Relaxed structures from a DFT study of Si substituting for Co at the coincidence interface of B20 CoSi(001) with O-terminated α-quartz SiO2(0001)

They can include metastable forms and reference structures, such as a clean host or a free molecule. Learned potentials proposed many of the starting structures, and made any amorphous part.

A periodic cell (Co80O84Si117), relaxed in r2SCAN with the first 53 atoms held:
281
Lattice="8.7644 0 0 -4.3822 17.5288 0 0.4487 0.4788 22.386" pbc="T T T"
Si 4.961 2.106 0.055
Si 5.24 7.024 0.192
Co 1.742 8.999 0.379
Si 0.798 11.449 0.407
Si 0.875 2.585 0.453
Si -3.545 15.672 0.505
Si 0.904 15.664 0.513
Co 1.72 0.313 0.612
Co 6.08 4.742 0.554
Co 1.71 4.808 0.555
Si 0.775 6.864 0.585
Co 6.117 9.206 0.722
Co 1.696 13.531 0.729
Co 6.09 0.322 0.773
Co -2.66 13.545 0.801
Si -0.496 4.602 1.247
Si 8.269 0.207 1.279
Si -0.508 8.976 1.32
Si 3.877 13.313 1.329
Si 3.868 0.141 1.441
Co 3.057 2.437 1.383
Si 3.843 4.599 1.356
Co -1.408 6.84 1.446
Co 3.075 6.915 1.446
Si 3.875 9.056 1.356
Co -1.292 11.284 1.366
Si -0.504 13.457 1.439
Co 7.423 2.461 1.516
Co 2.893 11.208 1.535
Co -1.381 15.606 1.588
Co 3.031 15.618 1.562
Si 5.923 9.866 20.24
Si 1.779 1.91 20.289
Si 1.935 6.838 20.293
Si 1.665 12.05 20.29
Si -2.712 14.77 20.303
Si 1.408 17.558 20.334
Si 5.902 5.007 20.362
O 5.599 11.293 20.96
O 2.257 5.487 21.055
O 2.32 0.68 21.152
O 5.605 1.396 21.216
O 0.958 2.953 21.24
O -2.026 13.551 21.185
O 5.63 6.295 21.336
O 5.339 15.816 21.296
O 1.158 16.252 21.252
O 1.503 8 21.426
O 6.083 8.739 21.401
O 1.635 10.843 21.438
O 1.351 13.187 21.415
O 6.093 3.86 21.544
Si -2.283 12.115 22.076
Co 0.836 1.568 2.685
Co 5.191 1.585 2.748
Si 1.704 3.799 2.689
Si 6.029 3.789 2.658
Co 0.83 5.942 2.71
Co 5.176 5.95 2.689
Si 1.683 8.199 2.691
Si 6.033 8.171 2.727
Co 0.753 10.286 2.695
Co 5.194 10.337 2.789
Si -2.734 12.509 2.773
Si 1.66 12.566 2.793
Co -3.607 14.709 2.778
Co 0.807 14.726 2.839
Si -2.714 16.947 2.78
Si 1.689 16.945 2.817
Si -1.344 5.947 3.525
Si 3.055 5.975 3.542
Si -1.359 10.354 3.543
Si 3.054 1.59 3.56
Si 7.434 1.589 3.572
Co -0.415 3.725 3.595
Co 3.929 3.713 3.611
Co -0.452 8.098 3.614
Co 3.931 8.117 3.635
Si 3.039 10.353 3.585
Si -1.348 14.733 3.64
Si 3.045 14.726 3.625
Co -0.46 12.48 3.672
Co 3.914 12.476 3.679
Co -0.446 16.88 3.708
Co 3.951 16.892 3.657
Co 1.754 0.278 4.932
Si 0.874 2.405 4.94
Co 1.741 4.634 4.875
Co 6.106 4.622 4.866
Si 0.865 6.779 4.921
Si 5.238 6.764 4.917
Co 1.721 9.03 4.884
Co 6.091 9.021 4.895
Co -2.654 13.401 4.938
Co 6.113 0.268 4.966
Si 5.237 2.391 4.976
Si 0.854 11.166 4.964
Si 5.241 11.169 4.988
Co 1.73 13.402 4.97
Si -3.525 15.557 4.994
Si 0.863 15.563 5.031
Si -0.523 4.595 5.716
Si 3.868 4.578 5.745
Si -0.539 8.982 5.736
Si 8.265 0.21 5.772
Co 3.017 2.424 5.846
Co 7.379 2.45 5.816
Co -1.392 6.823 5.758
Co 2.993 6.83 5.799
Si 3.854 8.976 5.767
Co -1.382 11.219 5.842
Si 3.873 13.348 5.812
Si -0.507 13.369 5.81
Co 3.01 15.605 5.84
Si 3.873 0.223 5.875
Co 2.968 11.227 5.852
Co -1.387 15.635 5.851
Co 0.799 1.53 7.078
Si 1.668 3.751 7.113
Co 0.792 5.907 7.056
Co 5.164 5.919 7.052
Si 1.674 8.127 7.136
Si 6.035 8.147 7.089
Co 0.804 10.245 7.067
Co 5.151 10.29 7.111
Co 0.818 14.701 7.148
Co 5.177 14.692 7.127
Co 5.202 1.497 7.223
Si 6.058 3.727 7.192
Si -2.716 12.532 7.196
Si -2.687 16.916 7.218
Si 1.679 16.904 7.267
Si 1.652 12.484 7.353
Si 7.464 1.471 7.921
Co 3.905 3.743 7.945
Co -0.465 3.783 7.94
Si 3.016 5.948 7.934
Si 7.426 6.01 7.906
Co -0.471 8.095 7.928
Si 2.987 10.294 7.932
Si -1.353 14.675 7.871
Si 2.95 14.653 7.896
Co 3.876 8.07 8.037
Si -1.251 10.421 8.033
Co 3.911 12.497 8.027
Co -0.527 12.575 8.025
Co 3.916 16.878 7.993
Si 3.059 1.617 8.076
Co -0.456 16.902 8.285
Co 1.616 4.68 9.23
Co 6.1 4.782 9.195
Co 6.128 9.05 9.162
Co 1.568 0.334 9.255
Si 5.264 6.825 9.33
Co -2.693 13.331 9.339
Si 0.793 6.826 9.431
Co 1.764 8.915 9.385
Si 5.248 11.108 9.447
Co 1.896 16.041 9.44
Si 0.581 2.378 9.473
Co 0.694 11.092 9.45
Si 5.57 0.664 9.613
Co 1.909 13.318 9.603
Co 6.949 2.675 9.686
Co 4.12 14.849 9.693
Si -2.578 15.668 9.786
Si 3.962 4.668 9.936
Co -0.437 14.729 9.873
Si -0.51 9.115 9.988
Co 2.935 11.075 9.979
Co 2.762 2.562 10.093
Si -0.574 4.745 10.127
Co -1.349 7.003 10.127
Si 4.011 9.029 10.143
Co 2.934 6.669 10.232
Si 3.887 16.979 10.312
Si -0.782 12.554 10.388
Si 3.318 0.368 10.579
Si 4.087 12.877 10.624
Si 1.695 14.796 11.257
Si 1.869 5.039 11.393
Si 1.59 10.01 11.412
Si 5.947 2.439 11.517
O 4.026 8.065 11.572
O 3.939 17.592 11.834
O 0.158 4.899 11.859
O 0.177 15.067 11.946
O 7.125 6.804 11.992
O -1.168 12.176 11.962
O 4.487 2.88 12.113
O -1.157 17.258 12.113
O 0.143 9.945 12.236
O 4.299 12.739 12.252
O 2.536 14.689 12.662
O 6.713 1.907 12.84
O 2.494 4.446 12.78
O 2.508 9.747 12.765
Si -0.699 5.955 12.92
Si -0.453 16.117 13.033
Si 8.006 0.958 13.14
Si 3.616 8.616 13.07
Si -0.538 11.175 13.065
Si 3.662 13.746 13.341
Si 3.693 3.535 13.377
O 0.486 1.898 13.57
O 0.465 6.782 13.671
O 4.869 9.272 13.809
O 0.554 12.018 13.903
O 4.815 14.693 13.92
O 0.682 16.852 13.899
O 7.313 4.977 13.961
O 2.999 7.423 13.964
O -1.581 10.464 14.041
O -1.428 15.288 14.015
O 3.015 2.37 14.25
O 4.716 4.434 14.211
O 3.197 17.539 14.372
O 3.009 12.857 14.512
Si 1.526 2.048 14.811
Si 1.625 7.068 14.755
Si 6.035 9.677 14.836
Si -2.657 14.674 14.873
Si 6.126 4.605 14.988
Si 1.794 17.092 15.046
Si 1.636 12.243 15.081
O -2.389 13.174 15.44
O 1.56 0.63 15.546
O 1.871 5.755 15.645
O 6.583 8.331 15.555
O 6.506 3.222 15.715
O 1.191 8.307 15.693
O 1.107 3.232 15.827
O 1.994 10.831 15.76
O 2.071 15.708 15.818
O 5.651 0.729 16.041
O 5.916 5.798 16.04
O 5.501 10.701 15.964
O 1.038 13.285 16.17
O -2.974 15.588 16.152
Si 1.476 9.585 16.635
Si 5.882 12.14 16.6
Si 1.44 4.578 16.664
Si 6.143 7.255 16.685
Si -3.009 17.087 16.729
Si 5.997 2.124 16.795
Si 1.472 14.67 16.901
O 4.745 7.719 17.344
O 4.53 12.646 17.319
O 0.097 10.006 17.358
O 4.683 2.702 17.523
O 0.091 4.985 17.457
O 4.341 17.273 17.489
O 0.161 15.33 17.554
O 2.685 4.396 17.671
O 2.614 9.251 17.721
O -1.68 11.955 17.68
O -1.726 17.256 17.683
O 7.306 7.122 17.798
O 7.189 1.886 17.852
O 2.617 14.362 18
Si 3.817 8.461 18.434
Si -0.638 10.964 18.425
Si 3.777 3.579 18.535
Si -0.534 6.013 18.542
Si 3.779 13.379 18.543
Si -0.668 16.357 18.495
Si 8.16 0.812 18.579
O 0.699 1.556 19.13
O 0.346 17.438 19.13
O 4.717 9.53 19.245
O 0.459 11.84 19.237
O 4.744 4.628 19.329
O 0.662 6.782 19.283
O 4.903 14.199 19.338
O 3.21 7.391 19.461
O -1.443 10.007 19.453
O 3.049 12.276 19.5
O -1.485 15.423 19.517
O 3.049 2.628 19.582
O 7.295 5.193 19.582
O 2.909 17.583 19.714

A periodic cell (Co80O84Si117), relaxed in r2SCAN with the first 53 atoms held:
281
Lattice="8.7644 0 0 -4.3822 17.5288 0 0.4487 0.4788 22.386" pbc="T T T"
Si 4.961 2.106 0.055
Si 5.24 7.024 0.192
Co 1.742 8.999 0.379
Si 0.798 11.449 0.407
Si 0.875 2.585 0.453
Si -3.545 15.672 0.505
Si 0.904 15.664 0.513
Co 1.72 0.313 0.612
Co 6.08 4.742 0.554
Co 1.71 4.808 0.555
Si 0.775 6.864 0.585
Co 6.117 9.206 0.722
Co 1.696 13.531 0.729
Co 6.09 0.322 0.773
Co -2.66 13.545 0.801
Si -0.496 4.602 1.247
Si 8.269 0.207 1.279
Si -0.508 8.976 1.32
Si 3.877 13.313 1.329
Si 3.868 0.141 1.441
Co 3.057 2.437 1.383
Si 3.843 4.599 1.356
Co -1.408 6.84 1.446
Co 3.075 6.915 1.446
Si 3.875 9.056 1.356
Co -1.292 11.284 1.366
Si -0.504 13.457 1.439
Co 7.423 2.461 1.516
Co 2.893 11.208 1.535
Co -1.381 15.606 1.588
Co 3.031 15.618 1.562
Si 5.923 9.866 20.24
Si 1.779 1.91 20.289
Si 1.935 6.838 20.293
Si 1.665 12.05 20.29
Si -2.712 14.77 20.303
Si 1.408 17.558 20.334
Si 5.902 5.007 20.362
O 5.599 11.293 20.96
O 2.257 5.487 21.055
O 2.32 0.68 21.152
O 5.605 1.396 21.216
O 0.958 2.953 21.24
O -2.026 13.551 21.185
O 5.63 6.295 21.336
O 5.339 15.816 21.296
O 1.158 16.252 21.252
O 1.503 8 21.426
O 6.083 8.739 21.401
O 1.635 10.843 21.438
O 1.351 13.187 21.415
O 6.093 3.86 21.544
Si -2.283 12.115 22.076
Co 0.836 1.568 2.687
Co 5.188 1.591 2.737
Si 1.705 3.799 2.692
Si 6.034 3.794 2.654
Co 0.839 5.944 2.71
Co 5.182 5.954 2.684
Si 1.688 8.2 2.691
Si 6.039 8.173 2.727
Co 0.756 10.286 2.694
Co 5.197 10.339 2.789
Si -2.736 12.513 2.776
Si 1.66 12.567 2.792
Co 0.803 14.727 2.841
Co 5.15 14.711 2.783
Si -2.723 16.947 2.785
Si 1.685 16.943 2.813
Si -1.329 5.95 3.523
Si 3.063 5.976 3.542
Si -1.355 10.356 3.542
Si 3.048 1.589 3.561
Si 7.441 1.59 3.568
Co -0.408 3.724 3.599
Co 3.931 3.718 3.603
Co -0.442 8.098 3.616
Co 3.938 8.118 3.636
Si 3.044 10.356 3.584
Si -1.354 14.735 3.643
Si 3.038 14.735 3.635
Co -0.462 12.483 3.67
Co 3.912 12.483 3.685
Co -0.455 16.879 3.699
Co 3.942 16.887 3.674
Co 1.729 0.277 4.944
Co 6.135 0.264 4.947
Si 5.253 2.402 4.937
Co 1.752 4.635 4.882
Co 6.129 4.63 4.858
Si 0.883 6.78 4.926
Si 5.255 6.766 4.916
Co 1.734 9.033 4.885
Co 6.104 9.023 4.895
Co -2.668 13.41 4.942
Si 0.872 2.401 4.956
Si 0.856 11.166 4.96
Si 5.243 11.173 4.988
Co 1.729 13.404 4.969
Si -3.545 15.561 5.012
Si 0.861 15.569 5.03
Si -0.497 4.599 5.733
Si 3.89 4.586 5.737
Si -0.526 8.987 5.735
Si 3.85 0.208 5.842
Si 8.255 0.211 5.82
Co 3.007 2.439 5.834
Co 7.401 2.467 5.804
Co -1.372 6.821 5.756
Co 3.02 6.827 5.798
Si 3.872 8.977 5.767
Co -1.381 11.226 5.843
Co 2.97 11.226 5.848
Si -0.518 13.371 5.802
Si 3.862 13.36 5.823
Co -1.408 15.634 5.852
Co 2.991 15.625 5.883
Co 0.778 1.543 7.129
Co 5.191 1.522 7.051
Si 1.69 3.745 7.13
Co 0.836 5.908 7.069
Co 5.224 5.91 7.059
Si 1.709 8.131 7.131
Si 6.067 8.15 7.093
Co 0.822 10.244 7.061
Co 5.169 10.289 7.108
Co 0.809 14.685 7.127
Si 6.085 3.74 7.163
Si -2.73 12.543 7.193
Co 5.142 14.717 7.159
Si -2.732 16.922 7.241
Si 1.645 12.485 7.348
Si 1.65 16.937 7.304
Si 7.37 1.519 7.901
Co 3.961 3.754 7.923
Si 3.07 5.942 7.928
Si -1.288 6.013 7.895
Co -0.439 8.107 7.924
Si 3.009 10.294 7.924
Si -1.378 14.668 7.863
Si 2.933 14.653 7.942
Si 3.163 1.607 8.043
Co -0.434 3.71 8.004
Co 3.922 8.064 8.037
Si -1.236 10.425 8.022
Co 3.903 12.486 8.015
Co -0.54 12.588 8.03
Co 3.859 16.925 8.146
Co -0.459 16.812 8.201
Co 1.758 0.367 9.241
Co 6.271 4.729 9.225
Co 6.157 9.059 9.164
Co 1.729 4.657 9.273
Si 5.339 6.809 9.336
Co -2.744 13.359 9.344
Si 0.889 6.87 9.405
Co 1.806 8.93 9.377
Co 0.693 11.099 9.444
Si 5.25 11.116 9.44
Co 1.643 15.878 9.42
Si 0.94 2.452 9.573
Co 1.913 13.291 9.614
Co 5.888 0.839 9.656
Si -2.672 15.683 9.728
Co 3.98 14.956 9.804
Si 7.236 2.773 9.921
Si 4.102 4.675 9.926
Co -0.498 14.728 9.877
Si -0.477 9.143 9.985
Co 2.947 11.073 9.975
Co 3.193 2.5 10.097
Co -1.286 7.039 10.12
Si 4.045 9.035 10.141
Si -0.394 4.932 10.152
Co 3.031 6.681 10.222
Si -0.854 12.53 10.377
Si 3.295 17.099 10.386
Si -0.685 17.622 10.374
Si 4.08 12.891 10.608
Si 1.676 14.674 11.29
Si 1.964 5.108 11.412
Si 1.623 10.01 11.409
Si 5.63 1.796 11.517
O 4.065 8.07 11.573
O 3.912 17.567 11.847
O 0.241 4.986 11.875
O 4.297 2.611 12.047
O 7.163 6.84 12.002
O -1.198 12.138 11.957
O 0.17 14.917 11.999
O -0.974 17.195 11.983
O 0.158 9.938 12.207
O 4.311 12.738 12.238
O 2.541 14.666 12.684
O 6.597 1.797 12.831
O 2.562 4.443 12.769
O 2.512 9.719 12.774
Si -0.657 6.008 12.939
Si -0.422 16.063 13.011
Si 3.644 8.612 13.071
Si -0.527 11.156 13.053
Si 7.956 0.933 13.157
Si 3.687 3.436 13.337
Si 3.675 13.72 13.348
O 0.408 1.912 13.585
O 0.505 6.843 13.682
O 4.891 9.299 13.791
O 0.573 12.013 13.869
O 4.814 14.678 13.932
O 0.703 16.802 13.895
O 7.391 5.006 13.986
O 3.05 7.42 13.988
O -1.452 15.32 14.003
O 4.838 4.276 14.051
O -1.532 10.431 14.059
O 2.962 2.36 14.277
O 3.2 17.513 14.403
O 3.028 12.822 14.514
Si 1.466 2.04 14.822
Si 1.669 7.068 14.772
Si 6.056 9.665 14.834
Si 6.163 4.569 14.936
Si -2.654 14.67 14.874
Si 1.638 12.229 15.068
Si 1.79 17.069 15.062
O -2.372 13.169 15.437
O 1.507 0.616 15.543
O 6.566 8.299 15.54
O 1.886 5.725 15.625
O 6.544 3.213 15.716
O 1.237 8.282 15.739
O 1.068 3.22 15.845
O 1.978 10.819 15.755
O 2.074 15.7 15.849
O 5.635 0.729 16.024
O 5.834 5.771 15.959
O 5.527 10.692 15.962
O 1.034 13.278 16.148
O -2.971 15.573 16.16
Si 6.104 7.207 16.648
Si 5.897 12.134 16.597
Si 1.441 4.566 16.663
Si 1.485 9.582 16.654
Si -3.012 17.072 16.733
Si 6.007 2.116 16.786
Si 1.467 14.646 16.909
O 4.719 7.694 17.323
O 4.543 12.633 17.321
O 0.098 9.99 17.369
O 4.7 2.705 17.517
O 0.102 4.985 17.463
O 4.351 17.24 17.518
O 0.157 15.306 17.564
O 2.691 4.381 17.661
O 2.626 9.282 17.744
O -1.667 11.954 17.679
O -1.709 17.255 17.659
O 7.195 1.856 17.841
O 7.268 7.062 17.762
O 2.611 14.327 18.004
Si 3.821 8.453 18.428
Si -0.633 10.96 18.429
Si 3.785 3.573 18.531
Si -0.538 6.007 18.541
Si 3.787 13.36 18.547
Si -0.666 16.353 18.49
Si 8.166 0.797 18.587
O 0.701 1.555 19.128
O 0.354 17.431 19.122
O 4.737 9.513 19.231
O 0.466 11.842 19.23
O 4.746 4.627 19.326
O 0.652 6.79 19.283
O 4.904 14.193 19.338
O 3.208 7.387 19.455
O -1.437 10.01 19.462
O 3.058 12.261 19.508
O -1.493 15.434 19.514
O 3.052 2.622 19.576
O 7.3 5.187 19.59
O 2.914 17.581 19.727

A periodic cell (Co80O84Si117), relaxed in r2SCAN with the first 53 atoms held:
281
Lattice="8.7644 0 0 -4.3822 17.5288 0 0.4487 0.4788 22.386" pbc="T T T"
Si 4.961 2.106 0.055
Si 5.24 7.024 0.192
Co 1.742 8.999 0.379
Si 0.798 11.449 0.407
Si 0.875 2.585 0.453
Si -3.545 15.672 0.505
Si 0.904 15.664 0.513
Co 1.72 0.313 0.612
Co 6.08 4.742 0.554
Co 1.71 4.808 0.555
Si 0.775 6.864 0.585
Co 6.117 9.206 0.722
Co 1.696 13.531 0.729
Co 6.09 0.322 0.773
Co -2.66 13.545 0.801
Si -0.496 4.602 1.247
Si 8.269 0.207 1.279
Si -0.508 8.976 1.32
Si 3.877 13.313 1.329
Si 3.868 0.141 1.441
Co 3.057 2.437 1.383
Si 3.843 4.599 1.356
Co -1.408 6.84 1.446
Co 3.075 6.915 1.446
Si 3.875 9.056 1.356
Co -1.292 11.284 1.366
Si -0.504 13.457 1.439
Co 7.423 2.461 1.516
Co 2.893 11.208 1.535
Co -1.381 15.606 1.588
Co 3.031 15.618 1.562
Si 5.923 9.866 20.24
Si 1.779 1.91 20.289
Si 1.935 6.838 20.293
Si 1.665 12.05 20.29
Si -2.712 14.77 20.303
Si 1.408 17.558 20.334
Si 5.902 5.007 20.362
O 5.599 11.293 20.96
O 2.257 5.487 21.055
O 2.32 0.68 21.152
O 5.605 1.396 21.216
O 0.958 2.953 21.24
O -2.026 13.551 21.185
O 5.63 6.295 21.336
O 5.339 15.816 21.296
O 1.158 16.252 21.252
O 1.503 8 21.426
O 6.083 8.739 21.401
O 1.635 10.843 21.438
O 1.351 13.187 21.415
O 6.093 3.86 21.544
Si -2.283 12.115 22.076
Co 0.836 1.569 2.688
Co 5.191 1.591 2.737
Si 1.706 3.798 2.691
Si 6.035 3.793 2.654
Co 0.838 5.941 2.71
Co 5.183 5.953 2.685
Si 1.687 8.197 2.692
Si 6.038 8.172 2.728
Co 0.755 10.284 2.695
Co 5.196 10.337 2.792
Si -2.739 12.512 2.777
Si 1.659 12.564 2.79
Co 0.805 14.725 2.839
Co 5.147 14.71 2.784
Si -2.726 16.947 2.781
Si 1.687 16.943 2.811
Si -1.332 5.948 3.524
Si 3.064 5.974 3.541
Si -1.358 10.35 3.542
Si 3.051 1.592 3.559
Si 7.442 1.591 3.571
Co -0.407 3.725 3.599
Co 3.934 3.715 3.604
Co -0.445 8.094 3.617
Co 3.938 8.115 3.638
Si 3.042 10.351 3.584
Si -1.355 14.73 3.633
Si 3.033 14.732 3.636
Co -0.464 12.477 3.663
Co 3.908 12.481 3.684
Co -0.449 16.883 3.687
Co 3.935 16.889 3.674
Co 1.732 0.282 4.935
Co 6.131 0.267 4.944
Si 5.263 2.403 4.942
Co 1.758 4.631 4.876
Co 6.131 4.625 4.86
Si 0.88 6.774 4.926
Si 5.254 6.762 4.918
Co 1.732 9.024 4.884
Co 6.096 9.022 4.901
Si 0.874 2.404 4.957
Si 0.848 11.153 4.959
Si 5.236 11.17 4.991
Co -2.665 13.411 4.951
Co 1.713 13.397 4.971
Si -3.559 15.566 4.996
Si 0.859 15.567 5.03
Si -0.497 4.592 5.729
Si 3.892 4.577 5.737
Si -0.534 8.976 5.736
Si 3.87 0.229 5.82
Si 8.233 0.206 5.837
Co 3.023 2.428 5.841
Co 7.401 2.452 5.809
Co -1.377 6.814 5.764
Co 3.018 6.822 5.797
Si 3.867 8.973 5.772
Co -1.389 11.22 5.843
Co 2.966 11.212 5.848
Si 3.839 13.348 5.819
Si -0.499 13.355 5.781
Co -1.393 15.665 5.804
Co 2.96 15.625 5.893
Co 0.766 1.537 7.108
Co 5.215 1.508 7.072
Si 1.703 3.735 7.125
Co 0.841 5.898 7.064
Co 5.211 5.901 7.059
Si 1.699 8.115 7.138
Si 6.058 8.139 7.095
Co 0.818 10.224 7.06
Co 5.162 10.291 7.127
Co 5.111 14.714 7.115
Si 6.103 3.724 7.175
Si -2.756 12.518 7.216
Co 0.784 14.677 7.176
Si -2.713 16.964 7.188
Si 1.646 12.46 7.335
Si 1.653 16.943 7.35
Si -1.521 14.654 7.7
Co 3.96 3.742 7.922
Si 3.059 5.941 7.928
Si -1.289 5.983 7.916
Co -0.45 8.083 7.929
Si 2.987 10.282 7.935
Si 7.399 1.524 8.004
Co -0.409 3.77 7.951
Co 3.906 8.064 8.039
Si -1.234 10.406 8.012
Co 3.874 12.497 8.036
Co -0.53 12.62 8.02
Si 2.931 14.653 7.952
Si 3.21 1.598 8.085
Co -0.498 16.742 8.247
Co 3.909 16.866 8.157
Co 1.731 0.407 9.218
Co 6.188 4.719 9.202
Co 6.144 9.044 9.168
Co 1.726 4.646 9.26
Si 5.319 6.795 9.324
Si 0.843 6.794 9.416
Co 1.777 8.892 9.394
Si 5.234 11.103 9.432
Co -2.605 13.461 9.395
Si 0.801 2.453 9.514
Co 0.652 11.046 9.464
Si -0.145 14.575 9.535
Si -2.989 15.783 9.465
Co 1.671 15.935 9.487
Co 5.449 0.855 9.602
Co 1.776 13.33 9.623
Co 7.225 2.664 9.864
Si 4.058 4.676 9.925
Co 3.85 14.876 9.873
Si -0.498 9.092 9.987
Co 2.939 11.071 9.974
Co 3.098 2.524 10.121
Co -1.305 6.982 10.128
Si 4.015 9.017 10.143
Si -0.48 4.726 10.169
Co 3.001 6.676 10.218
Si 3.129 17.555 10.211
Si -0.932 12.309 10.387
Si -0.856 17.693 10.502
Si 4.105 12.855 10.627
Si 5.696 2.125 11.386
Si 1.928 5.098 11.413
Si 1.601 9.999 11.419
Si 1.761 14.763 11.371
O 4.062 8.066 11.579
O 3.815 17.692 11.72
O 0.237 4.948 11.89
O 4.271 2.734 12.011
O 7.152 6.793 11.989
O -1.22 12.113 12.001
O -1.095 17.017 12.001
O 0.364 14.887 12.249
O 0.168 9.929 12.266
O 4.334 12.665 12.251
O 2.791 14.771 12.638
O 6.556 1.906 12.781
O 2.558 4.523 12.798
O 2.536 9.746 12.763
Si -0.657 5.979 12.935
Si 7.896 1.016 13.078
Si 3.648 8.621 13.075
Si -0.519 11.146 13.101
Si -0.383 16.044 13.096
Si 3.669 3.48 13.339
Si 3.773 13.708 13.351
O 0.386 1.938 13.546
O 0.492 6.842 13.671
O 4.899 9.296 13.802
O 0.573 12.029 13.892
O 4.957 14.593 13.935
O 0.642 16.963 13.927
O 7.38 5.005 13.996
O 3.036 7.436 13.986
O 4.815 4.284 14.101
O -1.527 10.437 14.111
O -1.345 15.293 14.147
O 2.933 2.37 14.231
O 3.169 17.561 14.313
O 3.024 12.866 14.498
Si 1.441 2.047 14.785
Si 1.653 7.081 14.764
Si 6.05 9.664 14.861
Si 6.158 4.574 14.954
Si -2.579 14.646 14.952
Si 1.792 17.13 15.045
Si 1.65 12.26 15.075
O 1.49 0.622 15.514
O -2.306 13.155 15.532
O 1.866 5.748 15.633
O 6.568 8.3 15.56
O 6.564 3.231 15.74
O 1.225 8.312 15.715
O 1.064 3.228 15.822
O 1.993 10.848 15.765
O 2.066 15.729 15.792
O 5.837 5.776 15.98
O 5.509 10.688 15.988
O 5.695 0.748 16.08
O 1.051 13.306 16.156
O -2.999 15.575 16.192
Si 1.486 9.601 16.644
Si 5.89 12.117 16.646
Si 1.43 4.569 16.652
Si 6.105 7.209 16.666
Si -3.028 17.093 16.72
Si 6.025 2.149 16.82
Si 1.477 14.695 16.885
O 4.717 7.698 17.333
O 4.522 12.642 17.32
O 0.097 10.003 17.364
O 4.697 2.725 17.522
O 0.093 4.98 17.461
O 0.164 15.348 17.544
O 4.327 17.284 17.49
O 2.679 4.384 17.655
O 2.622 9.282 17.736
O -1.726 17.276 17.654
O 7.268 7.067 17.781
O -1.709 11.921 17.755
O 7.194 1.916 17.901
O 2.623 14.381 17.985
Si 3.816 8.461 18.43
Si 3.775 3.586 18.533
Si -0.538 6.002 18.544
Si -0.634 10.938 18.453
Si 3.774 13.39 18.538
Si -0.677 16.372 18.481
Si 8.159 0.816 18.591
O 0.707 1.546 19.134
O 0.339 17.442 19.134
O 4.735 9.525 19.229
O 0.46 11.832 19.243
O 4.738 4.639 19.33
O 0.655 6.784 19.283
O 4.9 14.198 19.342
O 3.206 7.399 19.462
O -1.42 9.974 19.486
O 3.042 12.288 19.494
O -1.5 15.434 19.497
O 3.048 2.633 19.58
O 7.302 5.181 19.594
O 2.911 17.576 19.721
